Relaxed surfaces of TiTa13C7 (P3)

Miller indices refer to the conventional cell with roughly a = 8.2 Å, c = 4.9 Å. A slab's termination, or an adsorbate's site, needn't be the most stable one. Unless it was free, the lattice is the bulk crystal's, which may come from another functional.

A (0001) slab (21 C, 39 Ta and 3 Ti atoms), relaxed in r2SCAN with the first 21 atoms held:
63
Lattice="8.2145 0 0 -4.1072 7.1139 0 0 0 27.2904" pbc="T T F"
Ta 3.522 0.679 12.39
Ta 0.583 1.684 12.395
Ta 5.866 2.711 12.39
Ta 2.934 3.724 12.39
Ta 0 4.743 12.396
Ta -2.94 5.767 12.395
Ta 2.357 6.777 12.395
C 1.172 3.385 13.648
C -1.762 4.407 13.648
C 0.59 6.436 13.648
C 1.757 0.337 13.654
C 7.044 1.353 13.654
C 4.107 2.371 13.652
C 3.521 5.423 13.654
Ti 0 0 14.873
Ta 5.293 1.014 14.901
Ta 2.338 2.023 14.901
Ta -0.585 3.038 14.9
Ta 4.69 4.077 14.901
Ta 1.769 5.089 14.9
Ta -1.184 6.102 14.9
Ta 3.523 0.677 7.47
Ta 0.582 1.682 7.476
Ta 5.867 2.712 7.47
Ta 2.933 3.725 7.47
Ta 0 4.743 7.472
Ta -2.941 5.769 7.476
Ta 2.359 6.777 7.476
C 1.754 0.336 8.698
C 7.047 1.351 8.698
C 4.107 2.371 8.695
C 1.174 3.389 8.689
C -1.759 4.402 8.689
C 3.521 5.427 8.698
C 0.585 6.436 8.689
Ti 0 0 9.904
Ta 5.293 1.014 9.93
Ta 2.339 2.023 9.93
Ta -0.583 3.037 9.931
Ta 4.689 4.077 9.93
Ta 1.769 5.09 9.931
Ta -1.185 6.1 9.931
Ta 3.521 0.679 17.355
Ta 0.582 1.683 17.371
Ta 5.866 2.71 17.355
Ta 2.935 3.725 17.355
Ta 0 4.743 17.356
Ta -2.941 5.769 17.371
Ta 2.359 6.777 17.371
C 1.758 0.339 18.633
C 7.042 1.353 18.633
C 4.107 2.371 18.606
C 1.172 3.383 18.597
C -1.763 4.408 18.597
C 3.522 5.422 18.633
C 0.591 6.437 18.597
Ti 0 0 19.819
Ta 5.272 1.012 19.816
Ta 2.348 2.042 19.816
Ta -0.587 3.055 19.809
Ta 4.702 4.06 19.816
Ta 1.755 5.078 19.809
Ta -1.168 6.095 19.809

A (12-31) slab (35 C, 65 Ta and 5 Ti atoms), relaxed in r2SCAN with the first 21 atoms held:
105
Lattice="9.5853 0 0 1.5715 12.7519 0 0 0 24.7412" pbc="T T F"
Ta 6.212 0.623 12.196
Ta 3.693 2.46 12.178
Ta 1.188 4.277 12.176
Ta 8.241 6.104 12.188
Ti 5.723 7.898 12.173
Ta 3.232 9.733 12.187
Ta 10.287 11.561 12.195
C 4.056 0.302 12.377
C 1.542 2.127 12.372
C 8.614 3.951 12.377
C 6.098 5.776 12.377
C 3.589 7.595 12.376
C 10.652 9.414 12.376
C 8.143 11.237 12.38
Ta 8.969 1.796 12.559
Ta 6.456 3.615 12.561
Ta 3.947 5.446 12.555
Ta 1.425 7.261 12.562
Ta 8.492 9.089 12.567
Ta 5.992 10.901 12.568
Ta 3.473 12.73 12.564
Ti 0.611 0.844 7.52
C 5.578 2.417 7.535
C 3.067 4.234 7.53
C 10.142 6.051 7.537
C 7.623 7.873 7.54
C 5.109 9.695 7.53
C 8.084 0.58 7.551
Ta 7.709 2.694 7.611
Ta 5.193 4.529 7.602
Ta 2.685 6.345 7.6
Ta 9.756 8.169 7.59
Ta 7.239 9.992 7.587
C 2.591 11.508 7.553
Ta 4.717 11.809 7.609
Ta 5.955 0.3 7.876
Ta 3.46 2.137 7.888
Ta 0.949 3.952 7.887
Ta 8.014 5.767 7.881
Ta 5.497 7.586 7.874
Ta 2.986 9.396 7.874
Ta 10.052 11.228 7.884
Ta 8.237 0.772 9.839
Ti 3.184 4.394 9.845
Ta 2.724 11.709 9.839
Ta 5.698 2.593 9.855
Ta 10.273 6.224 9.852
Ta 7.745 8.055 9.861
Ta 5.24 9.865 9.861
C 6.073 0.44 10.016
C 3.556 2.266 10.018
C 1.045 4.087 10.016
C 8.107 5.906 10.018
C 5.6 7.726 10.024
C 3.084 9.545 10.014
C 10.157 11.37 10.018
Ta 3.909 0.099 10.204
Ta 1.401 1.932 10.185
Ta 8.462 3.748 10.206
Ta 5.943 5.576 10.208
Ta 3.446 7.382 10.207
Ta 10.514 9.215 10.204
Ta 7.996 11.035 10.199
Ta 6.244 5.976 14.537
Ta 3.736 7.793 14.534
Ti 8.266 11.41 14.524
Ta 4.21 0.5 14.552
Ta 1.669 2.322 14.556
Ta 8.759 4.132 14.558
Ta 1.204 9.625 14.55
C 2.039 0.172 14.735
C 9.111 1.989 14.739
C 6.601 3.812 14.737
C 4.088 5.64 14.728
C 1.574 7.465 14.735
C 8.64 9.288 14.734
C 6.132 11.104 14.735
Ta 6.965 1.653 14.905
Ta 4.445 3.487 14.902
Ta 1.93 5.312 14.901
Ta 8.999 7.126 14.898
Ta 6.487 8.951 14.889
Ta 3.967 10.769 14.898
Ta 11.03 12.599 14.904
Ta 2.138 0.309 16.87
Ti 9.195 2.105 16.882
Ta 6.699 3.948 16.87
Ta 4.189 5.784 16.872
Ta 1.677 7.605 16.875
Ta 8.743 9.425 16.859
Ta 6.235 11.244 16.861
Ta 9.045 12.484 17.134
C 0.012 0.011 17.189
Ta 4.948 1.55 17.172
C 7.077 1.837 17.192
Ta 2.46 3.382 17.154
C 4.581 3.679 17.224
Ta 9.518 5.215 17.154
C 2.067 5.499 17.215
Ta 7.002 7.016 17.164
C 9.136 7.321 17.219
Ta 4.488 8.84 17.157
C 6.62 9.133 17.201
Ta 1.976 10.65 17.172
C 4.108 10.96 17.216

A (12-32) slab (42 C, 78 Ta and 6 Ti atoms), relaxed in r2SCAN with the first 42 atoms held:
126
Lattice="9.5853 0 0 4.494 16.5564 0 0 0 24.6409" pbc="T T F"
Ta 4.136 0.556 11.092
Ta 6.139 2.931 11.088
Ta 8.16 5.29 11.091
Ta 10.168 7.654 11.089
Ta 12.178 10.022 11.095
Ta 4.613 12.391 11.098
Ta 6.613 14.743 11.098
C 1.978 0.352 11.411
C 3.988 2.725 11.414
C 5.996 5.086 11.415
C 8.011 7.452 11.414
C 10.023 9.817 11.408
C 12.039 12.181 11.412
C 4.461 14.548 11.417
Ta 9.412 0.139 11.733
Ta 1.844 2.522 11.727
Ti 3.862 4.867 11.706
Ta 5.852 7.234 11.728
Ta 7.867 9.619 11.719
Ta 9.873 11.975 11.72
Ta 11.904 14.341 11.734
Ta 6.649 0.459 12.908
Ta 8.658 2.826 12.914
Ta 10.679 5.195 12.917
Ta 3.093 7.547 12.917
Ta 5.11 9.917 12.911
Ta 7.113 12.292 12.907
Ta 9.135 14.651 12.91
C 4.491 0.256 13.233
C 6.504 2.621 13.227
C 8.519 4.986 13.231
C 10.527 7.352 13.236
C 2.952 9.712 13.23
C 4.962 12.086 13.232
C 6.971 14.446 13.234
Ta 2.332 0.038 13.547
Ta 4.347 2.423 13.538
Ta 6.353 4.779 13.539
Ta 12.404 11.883 13.546
Ti 4.836 14.227 13.525
Ta 8.384 7.145 13.553
Ta 10.386 9.5 13.552
Ta 8.658 0.79 7.6
Ta 1.096 3.155 7.6
Ta 3.088 5.524 7.593
Ta 5.099 7.885 7.605
Ta 7.12 10.254 7.61
Ta 9.123 12.612 7.607
Ta 11.143 14.97 7.602
C 6.517 0.566 7.731
C 8.534 2.936 7.732
C 10.532 5.307 7.729
C 2.956 7.676 7.728
C 4.971 10.037 7.722
C 6.986 12.401 7.728
C 8.994 14.767 7.722
Ti 6.438 2.676 8.123
Ta 4.419 0.317 8.209
Ta 8.44 5.047 8.212
Ta 10.442 7.422 8.209
Ta 2.87 9.792 8.202
Ta 4.892 12.148 8.211
Ta 6.9 14.506 8.219
Ta 1.614 0.664 9.26
Ta 3.635 3.033 9.273
Ta 5.63 5.386 9.273
Ta 7.653 7.749 9.259
Ta 9.651 10.133 9.255
Ta 11.684 12.487 9.26
Ta 4.102 14.854 9.254
C 9.043 0.462 9.633
C 1.468 2.826 9.63
C 3.482 5.19 9.637
C 5.493 7.552 9.631
C 7.5 9.93 9.631
C 9.507 12.286 9.63
C 11.526 14.658 9.634
Ta 6.899 0.261 9.949
Ti 7.389 12.057 9.948
Ta 8.897 2.61 9.951
Ta 1.354 4.972 9.97
Ta 3.354 7.328 9.967
Ta 5.371 9.711 9.96
Ta 9.381 14.424 9.962
Ta 9.146 0.353 14.691
Ta 1.586 2.727 14.675
Ta 3.588 5.1 14.673
Ta 5.606 7.456 14.678
Ta 7.617 9.823 14.682
Ta 9.628 12.191 14.677
Ta 11.649 14.567 14.693
C 7.007 0.155 15.033
C 9.024 2.512 15.007
C 1.449 4.89 15.018
C 3.449 7.245 15.018
C 5.472 9.611 15.012
C 7.483 11.977 15.001
C 9.5 14.339 15.009
Ti 10.916 7.019 15.34
Ta 6.87 2.306 15.377
Ta 8.884 4.682 15.379
Ta 3.312 9.402 15.381
Ta 5.325 11.782 15.373
Ta 7.33 14.137 15.371
Ta 9.358 16.498 15.375
Ta 2.075 0.281 16.447
Ta 4.069 2.648 16.429
Ta 6.083 5.001 16.44
Ta 8.076 7.364 16.439
Ta 10.115 9.761 16.435
Ta 12.137 12.106 16.442
Ta 4.528 14.495 16.426
C 9.554 0.044 16.914
C 1.972 2.397 16.926
C 3.981 4.763 16.906
C 6 7.121 16.925
C 8.016 9.482 16.922
C 10.028 11.855 16.921
C 12.023 14.217 16.917
Ta 9.421 2.18 17.031
Ta 1.84 4.544 17.036
Ta 3.862 6.916 17.035
Ta 5.869 9.28 17.04
Ta 7.88 11.634 17.034
Ta 9.893 13.994 17.033
Ti 11.908 16.363 17.053

A (11-21) slab (28 C, 52 Ta and 4 Ti atoms), relaxed in r2SCAN with the first 30 atoms held:
84
Lattice="9.5853 0 0 -0.9742 9.5357 0 0 0 27.284" pbc="T T F"
Ta -0.147 7.434 11.519
C 2.01 7.789 11.615
Ta 4.164 8.15 11.715
Ta 2.373 5.649 11.956
C 4.524 6.02 12.062
Ta 6.682 6.387 12.161
Ta 4.878 3.889 12.405
C 7.037 4.254 12.519
Ta -0.391 4.625 12.614
Ta 7.41 2.122 12.869
C -0.033 2.486 12.971
Ta 2.119 2.849 13.061
Ti 0.342 0.379 13.299
C 2.477 0.723 13.42
Ta 4.641 1.094 13.518
Ta 1.859 8.141 13.766
C 4.025 8.497 13.87
Ta 6.185 8.859 13.976
Ta 4.39 6.372 14.227
C 6.533 6.732 14.326
Ta 8.685 7.104 14.425
Ta 6.893 4.615 14.677
C 9.049 4.97 14.773
Ta 1.619 5.331 14.874
Ta -0.173 2.83 15.115
C 1.978 3.201 15.22
Ta 4.136 3.568 15.319
Ta 2.332 1.07 15.563
C 4.491 1.435 15.677
Ta 6.649 1.806 15.772
C 0.568 4.331 7.578
Ta 8.073 4.151 7.731
Ta 2.594 4.789 7.779
C 3.05 2.765 7.943
Ta 0.945 2.353 8.081
Ta 5.176 3.117 8.227
C 5.532 1.023 8.375
Ta 3.42 0.727 8.512
Ta 7.665 1.408 8.621
C 7.045 8.788 8.801
Ta 4.921 8.5 8.901
Ta -0.422 9.164 9.057
Ta 7.428 6.711 9.283
C -0.021 7.092 9.292
Ta 2.109 7.452 9.495
Ta 0.373 5.002 9.662
C 2.52 5.302 9.815
Ta 4.664 5.655 9.879
Ti 2.891 3.205 10.21
C 5.039 3.53 10.292
Ta 7.202 3.914 10.376
Ta 5.394 1.418 10.655
C 7.556 1.771 10.728
Ta 0.128 2.148 10.82
Ta 6.927 9.18 11.085
C 0.459 0.008 11.176
Ta 2.612 0.398 11.266
Ta 3.896 8.826 16.028
C 6.043 9.213 16.12
Ta 9.167 0.043 16.2
Ti 6.402 7.09 16.452
C 8.53 7.449 16.563
Ta 1.109 7.815 16.622
Ta 8.884 5.315 16.914
C 1.462 5.691 16.998
Ta 3.637 6.025 17.08
Ta 1.842 3.56 17.401
C 3.981 3.901 17.513
Ta 6.129 4.227 17.636
Ta 4.39 1.777 17.783
C 6.52 2.136 18
Ta 8.659 2.516 18.01
Ta 6.923 0.063 18.213
Ta 1.573 0.715 18.371
C 9.035 0.432 18.48
Ta 8.415 7.811 18.656
Ta 3.079 8.512 18.79
C 0.965 8.197 18.903
Ta 1.325 6.116 19.065
Ta 5.545 6.867 19.195
C 3.443 6.467 19.35
Ti 3.951 4.468 19.544
Ta 8.022 5.076 19.565
C 5.961 4.92 19.701
